Relaxed point defects in BP (P63mc)

Each is one defect in a periodic cell, named by the atoms that it adds and removes. Nearby atoms may have rearranged, and its site needn't be the most stable one. Unless it was free, the lattice is the bulk crystal's, which may come from another functional.

B in place of one P atom (B77P75, charge -2), relaxed in r2SCAN:
152
Lattice="-3.1991 -5.541 10.5282 -7.9977 -2.7705 -10.5282 1.5995 -13.8525 0" pbc="T T T"
B -6.397 -16.622 -10.501
P -6.398 -11.09 -8.556
P -7.997 -8.31 -8.559
P -6.4 -5.53 -8.556
P -6.398 -16.584 -8.531
B -6.399 -9.239 -7.904
B -7.999 -6.463 -7.902
B -6.406 -3.686 -7.895
B -6.399 -14.774 -7.762
P -7.967 -17.513 -5.908
B -6.398 -14.779 -5.911
P -3.248 -14.767 -5.91
P -7.984 -12.053 -5.91
P -4.816 -12.054 -5.911
P -6.4 -9.246 -5.916
P -8 -6.461 -5.914
P -4.806 -6.462 -5.916
P -6.431 -3.66 -5.909
B -7.996 -19.376 -5.261
B -6.398 -16.482 -5.305
B -7.873 -13.926 -5.306
B -4.927 -13.928 -5.307
B -6.399 -11.094 -5.263
B -3.216 -11.097 -5.263
B -7.996 -8.313 -5.259
B -4.8 -8.313 -5.26
B -6.401 -5.523 -5.263
B -4.807 -2.766 -5.263
P -7.996 -19.386 -3.298
P -6.4 -16.606 -3.342
P -7.984 -13.86 -3.343
P -4.815 -13.861 -3.343
P -1.607 -13.852 -3.3
P -9.594 -11.088 -3.301
P -6.399 -11.091 -3.303
P -3.204 -11.088 -3.301
P -7.999 -8.311 -3.297
P -4.801 -8.312 -3.298
P -6.404 -5.532 -3.301
P -3.201 -5.539 -3.297
P -4.809 -2.764 -3.302
B -6.398 -18.45 -2.645
B -7.988 -15.693 -2.645
B -4.809 -15.693 -2.645
B -9.581 -12.938 -2.649
B -6.398 -12.939 -2.645
B -3.215 -12.938 -2.649
B -7.993 -10.161 -2.641
B -4.801 -10.161 -2.642
B -1.602 -10.161 -2.639
B -9.596 -7.383 -2.638
B -6.398 -7.382 -2.642
B -3.199 -7.387 -2.64
B -4.8 -4.612 -2.641
B -1.595 -4.618 -2.641
B -3.203 -1.848 -2.641
P -6.402 -18.469 -0.655
P -7.995 -15.699 -0.66
P -4.802 -15.7 -0.66
P -1.598 -15.699 -0.653
P -9.591 -12.929 -0.66
P -6.397 -12.932 -0.66
P -3.2 -12.933 -0.66
P -7.996 -10.158 -0.654
P -4.795 -10.162 -0.654
P -6.398 -7.387 -0.654
P -3.195 -7.39 -0.652
P 0.004 -7.39 -0.654
P -4.799 -4.618 -0.653
P -1.595 -4.617 -0.653
P -9.595 -18.474 -0.648
P 0.004 -12.929 -0.647
P -1.593 -10.165 -0.649
P -9.598 -7.385 -0.648
B -7.997 -19.394 0.027
B -9.594 -16.624 0.011
B -6.399 -16.625 0.01
B -3.202 -16.622 0.008
B -7.997 -13.855 0.008
B -4.799 -13.855 0.008
B -1.601 -13.853 0.011
B -9.596 -11.084 0.011
B -6.398 -11.086 0.008
B -3.197 -11.087 0.01
B 0.004 -11.085 0.027
B -7.998 -8.312 0.011
B -4.799 -8.314 0.008
B -1.597 -8.316 0.011
B -6.401 -5.54 0.01
B -3.198 -5.542 0.009
B 0.004 -5.542 0.008
B -1.597 -2.77 0.011
P -8.028 -19.41 1.995
P -6.406 -16.627 1.971
P -3.199 -16.621 1.969
P -7.999 -13.851 1.967
P -4.8 -13.853 1.968
P -1.592 -13.848 1.973
P -6.399 -11.08 1.969
P -3.191 -11.087 1.972
P 0.03 -11.1 1.997
P -8.005 -8.305 1.973
P -4.799 -8.312 1.97
P -1.592 -8.318 1.973
P -6.406 -5.543 1.972
P -3.198 -5.54 1.97
P -1.598 -2.76 1.974
B -6.408 -20.314 2.632
B -8.001 -17.555 2.632
B -4.802 -17.546 2.625
B -6.401 -14.778 2.626
B -3.198 -14.773 2.625
B 0.006 -14.768 2.633
B -8.002 -12.004 2.625
B -4.799 -12.006 2.625
B -1.592 -12.004 2.633
B -6.403 -9.233 2.625
B -3.199 -9.237 2.625
B 0.002 -9.245 2.632
B -4.802 -6.464 2.625
B -1.599 -6.468 2.625
B -3.198 -3.692 2.626
P -4.805 -17.551 4.612
P -1.596 -17.544 4.614
P -6.403 -14.786 4.612
P -3.194 -14.774 4.612
P -4.795 -12.006 4.613
P -1.554 -11.998 4.62
P -6.407 -9.232 4.612
P -3.196 -9.241 4.613
P -4.807 -6.466 4.613
P -1.599 -6.474 4.613
B -4.816 -19.403 5.266
B -3.201 -16.624 5.271
B -4.8 -13.856 5.269
B -1.591 -13.85 5.265
B -6.398 -11.082 5.269
B -3.182 -11.093 5.265
B -4.798 -8.316 5.27
B -1.584 -8.326 5.265
B -3.198 -5.543 5.271
P -3.198 -16.622 7.233
P -4.799 -13.854 7.23
P -1.592 -13.848 7.226
P -3.193 -11.082 7.227
P -4.8 -8.31 7.232
P -3.199 -5.54 7.233
B -3.202 -18.471 7.891
B -1.598 -15.694 7.891
B -3.195 -12.93 7.887
B -3.194 -7.39 7.889
P -3.195 -7.383 9.88
